Relaxed crystal structures

PtTe2 (P-3m1), no spin, relaxed in r2SCAN:
{"group": "P-3m1", "cell": {"a": 4.047, "c": 5.538}, "sites": [["Pt", "1a", 0, 0, 0], ["Te", "2d", "1/3", "2/3", 0.2463]]}

PdS2 (C2/c), relaxed in r2SCAN:
{"group": "C2/c", "cell": {"a": 10.249, "b": 4.164, "c": 6.46, "beta": 126.81}, "sites": [["Pd", "4c", 0.25, 0.25, 0], ["S", "8f", 0.104, 0.1328, 0.557]]}
